Relaxed structures: amorphous SiO2/HfO2 with an oxide layer of 75% Y and 25% Yb

Each slab has the added oxide between SiO2 below and HfO2 above. Learned potentials melted, quenched and relaxed it. DFT then relaxed only its middle, for up to 12 steps.

A slab (Hf24O108Si24Y6Yb2), relaxed in r2SCAN:
164
Lattice="10.5 0 0 0 10.5 0 0 0 29" pbc="T T F"
O 4.412 6.795 5.13
O 7.144 5.593 5.231
O 6.762 8.245 5.269
O 9.366 8.758 5.278
O 7.743 0.365 5.464
O 1.712 7.989 5.46
Si 6.051 6.814 5.645
O 9.973 4.476 5.713
O 1.966 5.513 5.666
Si 2.872 6.86 5.851
Si 7.913 9.271 5.859
O 7.751 3.126 6.009
Si 8.308 4.665 6.035
O 5.55 1.588 6.14
Si 0.274 8.526 6.098
Si 7.18 1.645 6.339
Si 0.908 4.649 6.572
O 0.64 10.018 6.589
O 3.124 0.401 6.69
O 1.903 3.441 7.095
Si 4.538 0.977 7.258
O 5.881 6.712 7.257
O 10.245 7.582 7.298
O 8.402 5.485 7.432
O 3.268 7.054 7.428
O 7.734 9.245 7.507
Si 1.796 0.036 7.56
O 4.245 4.676 7.633
O 7.498 1.3 7.917
O 0.429 5.288 8.004
Si 4.544 6.226 8.015
Si 3.195 3.532 8.107
Si 9.655 6.299 8.083
O 5.365 10.351 8.108
O 4.045 2.17 8.216
O 1.057 1.199 8.455
Si 6.973 10.341 8.466
O 2.264 9.379 8.606
O 9.03 6.518 9.533
O 2.938 3.945 9.639
O 4.824 6.676 9.56
Si 1.597 8.845 10.018
O 7.478 10.284 9.995
Si 0.762 1.198 10.083
O 0.116 8.255 10.322
O 9.664 1.389 10.356
O 2.604 7.663 10.411
Si 9.941 6.827 10.816
O 1.306 10.29 10.811
O 1.696 2.192 10.944
Si 4.123 7.278 10.891
Si 3.059 3.12 11.018
Si 8.285 0.769 11.053
O 0.592 5.791 11.095
O 4.439 2.301 11.37
O 7.142 1.815 11.606
O 4.535 8.654 11.732
O 4.05 6.212 12.074
O 8.96 6.907 12.107
O 2.785 4.097 12.241
O 8.853 10.419 12.314
Si 5.772 2.384 12.408
Yb 1.882 6.053 12.626
O 2.025 8.399 12.879
O 5.9 3.851 13.005
Si 3.623 8.722 13.135
Y 0.448 10.047 13.243
O 5.598 1.281 13.634
Si 8.643 7.176 13.664
O 3.714 10.229 13.71
O 7.273 7.97 13.807
O 0.763 4.743 13.884
Y 7.264 10.146 13.98
Y 2.249 3.126 14.054
Y 5.229 5.617 14.124
O 9.915 8.179 14.116
O 1.225 1.21 14.281
O 4.081 7.668 14.289
O 8.808 5.994 14.779
Si 4.49 0.539 14.953
O 8.849 0.164 15.239
O 3.65 1.92 15.412
O 3.572 4.651 15.351
Hf 10.175 4.517 15.543
O 1.101 9.391 15.503
Si 0.112 8.113 15.62
O 5.828 10.384 15.637
O 8.941 3.033 15.691
O 6.301 6.208 15.844
O 1.047 6.79 15.844
O 1.249 3.256 16.054
Hf 1.832 0.819 16.202
Y 3.031 7.988 16.235
O 3.504 10.164 16.248
Hf 8.86 1.393 16.741
O 9.574 7.988 16.831
Hf 7.865 6.598 16.878
Hf 2.983 3.755 17.05
O 9.597 5.316 17.317
O 0.183 0.77 17.366
O 4.643 7.721 17.556
O 7.188 1.036 17.805
Yb 5.62 9.8 17.828
O 2.369 1.928 17.936
O 1.785 5.144 17.978
O 7.172 8.229 17.982
O 1.757 8.205 18.095
O 7.063 5.323 18.188
Hf 0.379 6.726 18.195
O 4.165 4.505 18.563
Hf 5.323 6.284 18.702
O 9.352 2.396 18.914
O 3.981 9.893 19.098
Hf 0.76 1.488 19.235
O 9.174 6.911 19.298
O 9.07 10.197 19.597
Hf 7.751 1.27 19.732
Y 8.47 4.601 19.67
Hf 8.051 8.512 19.833
Hf 2.758 8.692 19.782
Hf 2.594 5.039 19.866
O 3.663 6.75 19.868
O 6.552 10.103 20.05
O 1.333 3.278 20.094
O 1.144 6.487 20.094
O 1.349 10.246 20.094
O 6.975 3.116 20.154
O 6.476 6.896 20.19
O 4.766 1.447 21.734
O 10.019 1.445 21.71
O 4.765 4.946 21.733
O 10.018 4.944 21.71
O 4.764 8.445 21.734
O 10.018 8.444 21.71
O 2.047 1.438 21.919
O 7.292 1.448 21.917
O 2.046 4.94 21.916
O 7.292 4.945 21.918
O 2.047 8.441 21.919
O 7.29 8.446 21.92
Hf 0.933 3.19 22.195
Hf 6.177 3.196 22.216
Hf 0.932 6.691 22.195
Hf 6.177 6.694 22.215
Hf 0.933 10.19 22.198
Hf 6.177 10.197 22.215
Hf 3.513 1.439 23.317
Hf 8.77 1.445 23.297
Hf 3.512 4.94 23.315
Hf 8.77 4.944 23.297
Hf 3.513 8.44 23.317
Hf 8.768 8.444 23.297
O 2.365 3.19 23.733
O 4.808 3.193 23.691
O 7.623 3.197 23.733
O 10.063 3.191 23.666
O 2.365 6.689 23.733
O 4.808 6.691 23.69
O 7.623 6.694 23.732
O 10.062 6.695 23.664
O 2.364 10.189 23.738
O 4.808 10.194 23.689
O 7.621 10.198 23.732
O 10.06 10.194 23.665

A slab (Hf24O108Si24Y6Yb2), relaxed in r2SCAN:
164
Lattice="10.5 0 0 0 10.5 0 0 0 28" pbc="T T F"
O 4.008 6.889 5.206
O 0.987 2.714 5.343
O 1.86 5.415 5.332
O 1.375 8.033 5.389
O 0.278 0.039 5.536
O 5.607 4.732 5.576
O 6.736 7.254 5.59
O 9.162 8.438 5.744
Si 2.464 6.873 5.802
O 5.872 1.86 5.927
Si 5.41 6.345 5.9
Si 0.933 4.253 5.965
Si 0.179 8.973 6.043
O 9.908 4.815 6.071
Si 1.073 1.298 6.195
O 6.916 9.828 6.189
O 2.594 0.757 6.416
Si 6.163 3.413 6.393
O 7.766 3.491 6.412
Si 7.649 8.38 6.381
Si 6.219 0.589 6.924
Si 8.824 4.387 7.211
O 2.664 7.051 7.422
O 1.383 4.031 7.495
O 5.21 6.527 7.498
O 4.829 0.07 7.62
O 0.377 8.959 7.641
O 0.527 1.597 7.725
Si 3.307 0.58 7.871
O 5.564 3.476 7.894
O 8.032 5.595 7.891
O 7.292 1.156 8.036
O 7.77 8.082 7.992
Si 3.836 6.4 8.349
O 3.392 2.081 8.494
Si 0.557 3.048 8.473
O 9.531 3.603 8.451
O 3.46 4.846 8.472
Si 4.21 3.451 8.757
O 2.446 10.055 8.834
Si 7.885 6.811 8.959
Si 1 9.413 9.074
Si 7.134 0.787 9.632
O 4.023 7.127 9.757
O 1.166 2.912 9.929
O 6.621 6.731 9.943
O 8.221 10.14 9.938
O 0.227 0.046 9.954
O 9.147 6.927 9.974
O 0.96 8.112 10.079
O 5.719 0.152 10.179
O 4.769 3.419 10.305
O 7.534 2.082 10.49
Si 5.271 6.941 10.794
Si 9.457 10.404 10.936
Si 10.174 7.676 10.974
Si 0.828 3.45 11.404
O 9.685 3.649 11.499
Si 5.536 4.073 11.613
O 1.608 4.865 11.559
O 7.194 4.095 11.678
O 5.03 5.624 11.671
O 5.226 8.307 11.67
Si 5.49 9.965 11.657
Si 8.339 2.655 11.812
O 9.563 8.987 11.753
O 9.241 1.102 11.997
O 10.427 6.665 12.212
O 4.073 10.383 12.317
O 1.338 2.471 12.565
O 6.72 10.291 12.6
Si 1.254 5.831 12.839
O 5.053 3.233 12.9
Y 8.657 5.275 13.125
Y 3.424 1.758 13.233
O 2.436 6.783 13.243
O 7.07 6.588 13.385
O 8.299 2.84 13.491
Yb 3.473 8.558 13.54
O 1.595 9.603 13.478
O 0.44 4.902 13.902
Y 8.167 10.087 14.113
Y 0.131 2.771 14.491
O 4.702 1.465 14.868
O 1.977 1.681 15.031
Y 6.345 2.854 14.96
O 4.947 7.775 15.02
O 9.872 0.731 15.152
Hf 6.686 6.658 15.235
Hf 1.249 10.332 15.182
O 8.293 5.069 15.276
O 8.269 8.209 15.262
O 5.49 4.948 15.512
O 7.316 0.824 15.635
O 3.045 9.527 15.717
O 2.809 6.244 16.61
O 0.396 9.297 16.709
Y 4.042 0.931 16.841
O 10.296 2.967 16.803
Hf 3.898 8.039 16.794
O 7.73 2.996 16.884
O 10.454 6.267 16.863
Hf 8.733 1.192 17.014
Hf 9.311 8.087 17.034
O 5.033 2.927 17.078
Hf 4.226 4.851 17.093
Hf 8.946 4.702 17.197
O 7.883 6.595 17.334
O 5.235 6.631 17.473
O 5.096 9.52 17.481
O 8.225 9.688 17.595
O 2.112 1.164 17.923
O 2.332 4.282 18.048
Hf 1.399 6.197 18.174
O 2.452 8.024 18.338
Hf 0.976 2.761 18.484
Hf 6.357 2.858 18.613
O 7.541 1.276 18.672
Yb 1.192 9.766 18.691
O 7.621 4.512 18.758
Hf 6.558 9.985 18.768
O 10.203 1.138 18.886
O 10.359 4.603 18.895
Hf 6.618 6.255 18.888
O 5.081 1.127 19.008
O 5.071 4.656 18.991
O 10.203 8.057 18.951
O 6.479 8.128 19.408
O 3.111 2.851 20.583
O 8.361 2.854 20.571
O 3.111 6.35 20.583
O 8.365 6.356 20.568
O 3.107 9.858 20.583
O 8.361 9.864 20.569
O 0.393 2.855 20.774
O 5.639 2.852 20.777
O 0.393 6.352 20.77
O 5.639 6.355 20.769
O 0.39 9.856 20.776
O 5.637 9.855 20.77
Hf 4.522 1.104 21.066
Hf 9.777 1.107 21.056
Hf 4.526 4.603 21.063
Hf 9.778 4.603 21.053
Hf 4.525 8.104 21.063
Hf 9.78 8.104 21.052
Hf 1.863 2.852 22.169
Hf 7.117 2.853 22.159
Hf 1.862 6.349 22.167
Hf 7.115 6.355 22.153
Hf 1.861 9.853 22.169
Hf 7.114 9.855 22.155
O 3.159 1.103 22.544
O 8.41 1.107 22.532
O 3.159 4.599 22.539
O 8.41 4.605 22.524
O 3.16 8.102 22.539
O 8.412 8.107 22.521
O 0.715 1.105 22.59
O 5.969 1.102 22.588
O 0.715 4.604 22.59
O 5.97 4.607 22.584
O 0.717 8.101 22.584
O 5.971 8.106 22.583

A slab (Hf24O108Si24Y6Yb2), relaxed in r2SCAN:
164
Lattice="10.5 0 0 0 10.5 0 0 0 29" pbc="T T F"
O 7.545 0.778 5.261
O 10.329 0.141 5.377
O 1.851 8.677 5.489
O 4.796 1.503 5.604
O 2.401 5.958 5.706
O 2.276 0.732 5.755
O 6.737 3.185 5.773
Si 8.825 0.057 5.989
Si 6.364 1.635 6.018
O 4.416 7.71 5.99
O 8.548 8.969 5.984
Si 2.773 7.508 6.142
Si 1.202 10.078 6.082
O 6.147 5.694 6.184
O 2.776 3.269 6.264
Si 3.366 1.736 6.371
O 0.393 4.509 6.721
Si 2.027 4.667 6.674
Si 6.69 4.343 6.885
O 9.346 6.672 6.925
Si 5.548 6.995 6.946
Si 8.456 7.984 7.25
O 8.212 4.478 7.428
O 8.913 0.657 7.521
Si 9.656 5.201 7.536
O 6.854 7.806 7.458
O 6.475 1.238 7.6
O 2.497 7.604 7.741
O 0.888 9.844 7.672
O 3.584 1.217 7.887
O 5.593 3.934 8.027
O 2.55 5.073 8.162
O 4.798 6.534 8.306
Si 7.773 1.135 8.583
O 9.142 8.653 8.554
Si 3.217 6.475 8.652
O 1.08 2.28 8.94
Si 0.05 9.358 8.975
Si 2.635 1.739 9.105
O 10.115 5.268 9.084
O 8.755 2.305 9.259
Si 5.03 3.604 9.528
O 3.525 2.99 9.565
Si 10.229 1.813 9.786
O 7.483 0.175 9.882
O 10.257 0.2 9.854
O 0.864 8.379 9.946
O 2.517 0.446 10.029
O 5.951 2.453 10.234
O 2.761 6.646 10.17
O 4.864 4.804 10.63
Y 0.843 5.069 10.811
Si 1.966 7.847 10.968
O 10.395 2.578 11.234
Si 3.037 0.02 11.492
O 3.068 8.878 11.506
Si 7.759 10.431 11.492
O 4.534 0.578 11.602
Si 5.524 1.838 11.701
O 2.489 4.131 11.764
O 7.243 8.903 11.79
Si 4.029 4.41 12.042
O 1.313 6.973 12.136
O 6.841 1.121 12.303
O 9.061 0.175 12.396
O 2.059 0.517 12.6
O 4.875 3.058 12.559
O 10.042 4.708 12.558
Si 10.1 3.086 12.756
O 4.116 5.558 13.195
Si 7.507 8.159 13.232
O 6.636 6.756 13.382
O 8.962 7.54 13.527
O 0.738 2.61 13.843
O 8.823 2.907 13.776
Y 8.497 5.507 14.043
Y 2.483 7.164 14.022
Y 8.184 0.664 14.41
O 4.36 8.148 14.414
O 6.998 9.236 14.361
Yb 1.635 0.593 14.554
Hf 5.293 6.218 14.771
O 1.5 8.842 14.924
O 6.551 4.71 15.257
O 6.195 0.956 15.379
O 10.038 10.307 15.429
O 3.5 0.269 15.48
Hf 5.206 9.649 15.509
Hf 10.317 3.156 15.602
O 9.866 5.067 15.772
O 3.317 6.026 15.803
Si 0.301 8.98 15.993
O 8.717 2.226 16.274
O 6.055 7.313 16.316
O 1.115 1.855 16.365
Y 6.35 2.765 16.448
O 10.111 7.598 16.355
O 1.018 9.611 17.422
O 4.774 9.688 17.48
Yb 3.014 0.65 17.594
O 1.215 4.583 17.575
O 4.953 4.681 17.62
O 8.315 10.015 17.611
Y 9.969 0.863 17.735
Hf 3.048 5.73 17.742
Hf 10.198 6.12 17.686
O 4.432 2.147 17.915
O 8.216 5.422 17.903
Hf 6.301 6.24 17.925
O 1.603 7.019 18.339
O 6.843 2.777 18.614
O 4.361 7.014 18.601
O 1.726 1.697 18.946
O 9.744 2.683 18.903
O 9.757 7.682 19.023
O 6.729 7.727 19.116
Hf 4.954 3.461 19.248
Hf 8.219 9.079 19.247
Hf 1.127 3.46 19.299
Hf 8.28 3.955 19.328
Hf 1.047 8.714 19.287
Hf 4.925 8.865 19.255
O 3.054 4.497 19.579
O 2.975 9.681 19.576
O 6.42 4.945 19.82
O 10.096 5.007 19.763
O 6.461 10.118 19.843
O 10.053 10.13 19.768
O 1.252 3.652 21.407
O 4.753 3.652 21.404
O 8.256 3.654 21.402
O 1.245 8.904 21.399
O 4.754 8.902 21.399
O 8.264 8.904 21.399
O 1.252 0.931 21.594
O 4.754 0.927 21.595
O 8.255 0.93 21.591
O 1.251 6.178 21.595
O 4.752 6.177 21.596
O 8.253 6.18 21.591
Hf 3 5.063 21.889
Hf 6.503 5.064 21.886
Hf 10.001 5.061 21.887
Hf 3.001 10.316 21.883
Hf 6.506 10.315 21.881
Hf 10.004 10.312 21.884
Hf 1.252 2.397 22.989
Hf 4.754 2.399 22.986
Hf 8.255 2.397 22.984
Hf 4.753 7.65 22.983
Hf 8.255 7.65 22.982
Hf 1.25 7.651 22.983
O 10.003 1.246 23.412
O 3.003 1.251 23.41
O 6.504 1.25 23.409
O 3.003 3.692 23.362
O 6.505 3.692 23.357
O 9.999 3.689 23.36
O 3.001 6.503 23.411
O 6.503 6.502 23.41
O 10 6.498 23.411
O 2.999 8.943 23.351
O 6.506 8.942 23.351
O 10.004 8.941 23.362

A slab (Hf24O108Si24Y6Yb2), relaxed in r2SCAN:
164
Lattice="10.5 0 0 0 10.5 0 0 0 29" pbc="T T F"
O 3.939 5.173 5.193
O 6.318 6.711 5.17
O 8.316 8.392 5.348
O 1.421 1.264 5.424
O 9.181 1.003 5.49
O 1.202 4.577 5.488
O 3.978 0.631 5.624
O 0.269 9.429 5.624
O 8.992 4.563 5.686
O 10.44 6.802 5.696
O 5.67 9.144 5.656
O 6.534 1.057 5.848
Si 5.37 5.598 5.861
Si 6.825 8.054 5.931
Si 0.126 0.5 6.007
O 6.305 4.277 6.018
Si 2.709 4.539 6.08
Si 9.786 8.22 6.054
Si 10.389 5.257 6.169
Si 5.329 0.082 6.299
Si 2.78 1.459 6.293
O 3.137 3.019 6.377
Si 7.97 1.132 6.571
Si 7.769 4.099 6.676
O 8.038 2.604 7.206
O 4.993 6.322 7.262
O 2.613 5.385 7.465
O 0.086 0.824 7.619
O 7.034 8.044 7.56
O 9.595 8.329 7.67
O 8.042 10.459 7.683
O 2.591 0.856 7.794
O 10.423 5.112 7.803
O 5.168 0.045 7.922
O 7.86 4.992 8.026
Si 8.206 8.943 8.249
Si 3.793 6.082 8.305
Si 1.27 0.757 8.721
Si 9.235 4.966 8.895
O 3.129 7.391 8.921
O 4.18 4.983 9.428
O 1.201 9.896 9.526
Si 5.082 0.013 9.562
O 1.464 2.12 9.629
O 9.186 6.337 9.827
O 9.197 3.715 9.904
O 8.567 9.153 9.85
Y 1.397 7.784 9.97
O 3.929 1.079 10.06
O 6.398 0.686 10.245
O 4.98 8.997 10.202
Si 2.751 2.046 10.603
Si 3.357 5.161 10.818
O 6.706 7.101 10.884
O 1.82 5.609 10.984
O 3.296 3.472 11.218
Si 8.21 6.572 11.161
Si 5.273 7.795 11.331
O 4.198 6.486 11.435
Si 9.031 9.348 11.439
Si 8.761 3.58 11.494
O 7.579 2.476 11.72
O 2.236 8.727 11.738
Si 6.891 0.999 11.763
O 2.195 1.142 11.875
O 8.201 5.116 11.89
O 9.014 7.78 11.943
O 10.477 9.97 11.92
O 7.971 10.32 12.159
Si 1.583 10.115 12.276
O 10.039 3.252 12.362
O 5.225 8.435 12.81
O 5.772 0.839 12.927
Yb 0.88 4.569 13.192
Y 3.784 1.452 13.594
Y 3.174 7.944 13.738
O 5.175 3.304 13.838
O 1.654 6.42 13.831
O 2.269 10.178 13.771
O 2.648 3.567 13.894
O 4.442 5.867 14.009
Si 3.997 4.345 14.318
O 10.374 4.844 15.064
Y 6.171 9.623 15.12
O 9.947 7.908 15.213
O 7.197 7.616 15.504
O 4.649 8.153 15.473
O 4.744 1.181 15.593
Hf 5.685 6.374 15.568
Hf 0.823 6.597 15.648
Hf 6.112 2.952 15.654
O 6.929 4.801 15.761
O 4.22 4.296 15.926
O 7.929 2.37 16
O 2.252 8.023 16.023
Yb 8.996 4.393 16.628
O 7.725 9.927 16.649
Hf 8.816 8.155 16.757
O 2.019 5.627 17.207
Y 9.173 1.026 17.334
O 5.096 9.756 17.349
O 10.308 2.9 17.41
O 9.954 6.367 17.357
Hf 3.589 8.274 17.427
O 5.383 2.784 17.532
O 4.894 6.322 17.47
O 10.17 9.546 17.515
Hf 4.082 1.037 17.648
O 2.716 2.564 17.908
Hf 3.555 4.478 17.935
O 2.631 10.167 17.963
O 7.522 7.65 18.387
O 7.443 4.553 18.558
O 2.203 7.8 18.84
O 7.683 1.26 18.892
Y 6.586 9.684 18.929
Hf 0.957 2.928 19.021
Hf 0.867 6.183 18.976
Hf 0.959 9.512 19.014
Hf 6.563 2.858 19.144
Hf 6.271 6.279 19.062
O 0.178 0.992 19.384
O 5.012 1.077 19.441
O 2.235 4.58 19.405
O 4.995 4.523 19.497
O 10.236 4.502 19.537
O 5.089 7.956 19.504
O 10.301 7.925 19.591
O 0.972 2.736 21.143
O 6.222 2.737 21.145
O 0.972 6.245 21.141
O 6.223 6.242 21.145
O 0.974 9.743 21.142
O 6.223 9.743 21.145
O 3.695 2.746 21.338
O 8.944 2.747 21.338
O 3.695 6.245 21.339
O 8.944 6.246 21.337
O 3.695 9.745 21.338
O 8.946 9.744 21.338
Hf 4.811 0.995 21.628
Hf 10.061 0.996 21.626
Hf 4.809 4.496 21.631
Hf 10.058 4.497 21.628
Hf 4.81 7.997 21.628
Hf 10.061 7.995 21.626
Hf 2.224 2.743 22.727
Hf 7.475 2.743 22.729
Hf 2.224 6.245 22.727
Hf 7.475 6.245 22.729
Hf 2.224 9.744 22.727
Hf 7.476 9.744 22.728
O 0.931 0.995 23.099
O 6.182 0.996 23.101
O 0.932 4.497 23.097
O 6.182 4.495 23.102
O 0.931 7.997 23.099
O 6.182 7.998 23.101
O 3.372 0.995 23.151
O 8.623 0.994 23.151
O 3.372 4.495 23.155
O 8.623 4.496 23.155
O 3.372 7.994 23.152
O 8.624 7.993 23.153

A slab (Hf24O108Si24Y6Yb2), relaxed in r2SCAN:
164
Lattice="10.5 0 0 0 10.5 0 0 0 29" pbc="T T F"
O 1.486 5.811 5.064
O 2.027 2.975 5.32
O 1.448 0.438 5.358
O 0.643 8.482 5.421
O 9.312 0.175 5.739
O 3.98 1.221 5.735
O 10.128 4.132 5.817
Si 1.259 4.335 5.777
O 6.756 0.891 5.901
Si 1.515 7.2 5.973
O 5.111 9.277 5.982
Si 0.287 9.986 5.98
Si 2.407 1.551 6.054
O 3.102 7.544 6.187
Si 5.26 0.381 6.306
Si 8.188 0.898 6.713
Si 4.492 8.036 6.865
O 8.543 2.497 7.04
O 7.865 5.227 6.994
Si 9.067 4.085 7.072
O 5.612 6.841 7.061
O 1.867 4.511 7.281
O 0.76 6.857 7.379
O 0.387 9.993 7.603
O 2.063 1.444 7.684
O 5.217 0.581 7.907
Si 6.961 6.324 7.859
O 8.077 10.421 8.058
Si 0.943 5.465 8.2
O 10.018 4.666 8.323
O 7.754 7.709 8.292
O 4.125 8.691 8.322
Si 0.948 0.635 8.604
Si 7.719 9.149 8.995
Si 4.861 9.972 9.015
O 10.356 1.709 9.184
O 6.544 5.368 9.167
O 1.662 5.752 9.611
O 6.244 9.352 9.611
O 8.211 3.375 9.706
O 1.541 10.295 9.83
O 5.647 2.882 10.059
Si 6.774 4.058 10.143
O 4.312 0.429 10.217
O 8.803 9.096 10.18
Si 9.276 2.299 10.265
O 8.439 1.085 10.899
Si 4.822 1.802 11.013
O 1.188 7.934 11.018
Si 1.541 6.358 11.102
Si 1.241 9.519 11.207
O 10.137 2.937 11.519
Si 8.748 10.092 11.454
O 3.579 2.55 11.689
O 6.891 4.483 11.71
O 0.338 5.555 11.812
O 10.353 10.141 11.892
O 2.903 6.155 11.974
O 5.845 1.265 12.19
O 2.237 10.097 12.301
Si 10.4 4.205 12.566
O 7.801 6.838 12.58
O 7.835 9.702 12.648
Si 7.561 5.323 12.941
Y 0.879 1.298 13.243
O 4.704 7.84 13.15
O 9.016 4.581 13.361
Si 3.477 6.801 13.382
O 1.081 3.553 13.459
Y 3.488 3.372 13.669
Si 6.274 1.295 13.771
Y 6.846 8.291 13.821
Yb 3.612 9.748 13.843
O 2.345 7.813 14.01
O 2.806 1.287 14.175
O 7.819 1.451 14.213
O 6.595 5.26 14.281
O 5.424 2.538 14.435
O 3.719 5.571 14.42
O 5.615 10.4 14.436
O 0.398 0.849 15.309
O 8.173 6.996 15.566
O 9.437 3.041 15.801
O 0.907 6.088 15.757
O 7.891 9.61 15.751
O 2.711 9.719 15.791
Hf 8.926 1.244 15.926
Hf 1.535 8.017 15.876
O 2.963 3.119 15.96
O 5.627 7.875 15.963
Y 9.456 5.064 16.071
Hf 6.154 6.003 16.062
O 10.244 8.644 16.241
Hf 2.303 1.19 16.254
Si 8.67 8.338 16.377
Yb 2.652 5.131 16.512
Y 5.441 2.862 16.66
Y 5.812 9.899 16.796
O 7.095 1.356 17.036
O 4.241 1.002 17.107
O 7.37 4.756 17.088
O 4.713 4.999 17.063
O 2.577 7.507 17.465
O 8.294 8.121 17.917
O 9.388 1.067 18.028
O 1.922 1.113 18.244
O 9.74 4.796 18.258
O 2.3 4.607 18.476
O 5.488 2.763 18.839
O 5.836 0.039 18.98
Hf 7.504 1.133 19.075
Hf 7.756 4.767 19.122
Hf 4.041 1.105 19.247
O 5.997 5.527 19.32
O 0.656 9.363 19.297
Hf 0.282 0.946 19.434
Hf 4.285 4.601 19.415
Hf 2.3 8.031 19.378
O 0.642 6.844 19.541
Hf 9.521 8.141 19.513
Hf 0.669 4.698 19.604
O 0.54 2.799 19.924
O 8.066 2.895 19.891
O 3.229 9.822 19.898
O 8.573 10.029 19.942
O 3.343 2.834 20.032
O 3.301 6.382 19.999
O 8.521 6.399 20.002
O 4.57 1.122 21.571
O 9.816 1.132 21.559
O 4.574 4.625 21.568
O 9.818 4.629 21.562
O 4.574 8.117 21.574
O 9.821 8.126 21.563
O 2.043 1.117 21.755
O 7.289 1.132 21.763
O 2.043 4.617 21.757
O 7.291 4.634 21.767
O 2.047 8.116 21.762
O 7.292 8.129 21.766
Hf 3.159 2.869 22.048
Hf 8.405 2.882 22.047
Hf 8.404 9.881 22.046
Hf 3.161 6.365 22.052
Hf 8.407 6.381 22.052
Hf 3.16 9.868 22.053
Hf 0.57 1.12 23.143
Hf 0.571 4.618 23.146
Hf 0.572 8.118 23.147
Hf 5.821 1.127 23.156
Hf 5.82 4.627 23.158
Hf 5.822 8.125 23.161
O 4.527 2.877 23.525
O 9.777 2.877 23.519
O 4.524 6.369 23.534
O 9.775 6.375 23.525
O 4.523 9.874 23.532
O 9.774 9.881 23.517
O 1.719 2.866 23.57
O 6.97 2.878 23.578
O 1.716 6.365 23.57
O 6.969 6.381 23.584
O 1.714 9.867 23.57
O 6.966 9.879 23.575

A slab (Hf24O108Si24Y6Yb2), relaxed in r2SCAN:
164
Lattice="10.5 0 0 0 10.5 0 0 0 29" pbc="T T F"
O 3.78 10.468 5.109
O 1.109 0.936 5.187
O 9.047 0.356 5.398
O 6.567 9.819 5.367
O 8.426 7.992 5.526
Si 2.573 0.771 5.868
Si 8.095 9.594 5.9
Si 10.237 1.318 6.022
O 10.096 2.97 6.033
O 6.473 6.124 6.024
Si 5.128 10.182 6.033
O 3.135 2.263 6.207
O 8.878 5.301 6.271
Si 7.968 6.648 6.381
O 5.051 3.951 6.552
O 5.435 1.147 6.715
O 4.681 8.892 6.918
Si 4.541 2.48 7.003
Si 9.962 4.317 6.995
Si 5.628 5.337 7.175
O 0.673 5.413 7.274
O 2.347 10.496 7.304
O 8.275 9.634 7.512
O 10.433 0.871 7.577
O 2.32 7.533 7.693
O 4.578 6.407 7.783
Si 3.906 7.888 7.932
O 7.896 7.128 7.951
Si 0.96 6.769 8.168
O 10.276 7.886 8.156
Si 1.273 0.52 8.408
O 9.624 3.639 8.442
O 6.603 4.826 8.374
Si 8.754 8.41 8.464
O 4.354 2.448 8.609
O 1.906 1.84 9.159
O 3.862 8.465 9.435
O 1.372 9.828 9.513
O 1.115 6.483 9.726
Si 3.415 1.788 9.765
Si 6.726 4.826 9.993
O 8.581 8.881 9.955
Si 9.423 3.453 10.058
Si 2.781 9.38 10.232
O 3.656 0.278 10.369
O 7.84 3.704 10.354
O 9.874 1.997 10.601
O 5.236 4.572 10.572
O 7.187 6.181 10.764
O 10.333 4.536 10.882
O 2.533 4.764 10.862
Si 1.107 5.511 10.98
O 3.802 2.555 11.143
O 6.751 10.481 11.186
Si 8.044 9.595 11.312
Si 3.924 4.173 11.383
O 2.378 8.639 11.579
O 9.32 10.35 11.985
Si 9.993 1.341 12.123
O 1.008 6.436 12.32
Si 6.933 6.797 12.252
O 7.791 8.226 12.254
Y 5.228 0.736 12.532
O 5.347 6.983 12.501
O 0.984 1.294 12.775
Si 1.762 7.829 12.836
O 4.059 4.449 12.946
O 9.182 2.281 13.16
O 4.667 9.381 13.245
O 7.598 6.036 13.525
O 0.649 8.64 13.638
Si 4.599 7.866 13.677
O 3.02 7.379 13.782
O 6.721 1.271 14.008
O 3.997 1.987 14.008
Yb 9.183 7.522 13.978
Si 3.653 3.542 14.242
O 2.08 3.673 14.616
Hf 0.999 1.787 14.763
Hf 8.405 1.76 14.926
O 5.343 7.524 15.102
O 9.989 0.464 15.157
O 7.991 8.545 15.215
O 4.649 4.009 15.414
O 10.475 6.938 15.53
O 10.2 3.146 15.695
Y 6.275 5.424 15.664
Yb 5.506 1.929 15.755
O 4.893 10.399 15.843
O 1.991 0.579 15.949
O 7.356 3.254 15.868
Y 0.723 9.17 15.87
Y 0.913 5.094 15.986
Hf 6.346 9.15 16.148
O 7.48 0.539 16.505
O 7.74 5.69 17.187
O 2.194 8.554 17.528
Y 3.481 0.002 17.631
O 2.256 5.553 17.588
O 4.751 1.811 17.742
Y 8.776 3.67 17.666
O 5.057 5.755 17.659
O 4.912 8.637 17.769
O 10.002 8.879 17.775
O 9.739 1.667 17.949
O 10.162 5.4 17.892
O 7.463 8.732 17.888
Hf 8.653 0.002 18.161
Hf 3.458 7.023 18.181
Hf 8.748 7.08 18.2
O 7.01 3.478 18.938
O 1.763 0.162 19.127
O 1.807 3.352 19.083
O 7.1 0.279 19.347
Hf 5.97 5.231 19.343
Hf 0.622 1.845 19.437
Hf 5.725 1.928 19.415
Hf 0.999 5.149 19.38
Hf 0.876 8.805 19.383
O 7.226 6.901 19.528
Hf 6.025 8.824 19.451
O 1.997 7.053 19.642
O 9.933 7.177 19.824
O 4.654 10.471 19.827
O 4.708 3.648 19.94
O 9.909 3.607 19.863
O 4.667 7.09 19.873
O 9.841 10.424 19.89
O 0.571 1.809 21.496
O 5.824 1.809 21.502
O 0.574 5.305 21.494
O 5.823 5.311 21.503
O 0.573 8.806 21.496
O 5.826 8.806 21.5
O 3.298 1.812 21.698
O 8.544 1.81 21.69
O 3.296 5.313 21.697
O 8.546 5.313 21.689
O 3.296 8.814 21.698
O 8.548 8.81 21.69
Hf 4.412 0.062 21.989
Hf 9.661 0.062 21.978
Hf 4.412 3.563 21.987
Hf 9.66 3.561 21.976
Hf 4.41 7.064 21.988
Hf 9.662 7.061 21.977
Hf 1.825 1.811 23.082
Hf 7.078 1.809 23.084
Hf 1.824 5.309 23.083
Hf 7.079 5.311 23.084
Hf 1.823 8.81 23.084
Hf 7.08 8.808 23.084
O 0.532 0.06 23.451
O 2.971 0.062 23.513
O 5.786 0.06 23.459
O 8.227 0.06 23.506
O 0.531 3.561 23.45
O 2.972 3.561 23.51
O 5.784 3.563 23.459
O 8.225 3.561 23.503
O 0.53 7.061 23.451
O 2.97 7.061 23.511
O 5.784 7.066 23.458
O 8.227 7.059 23.507
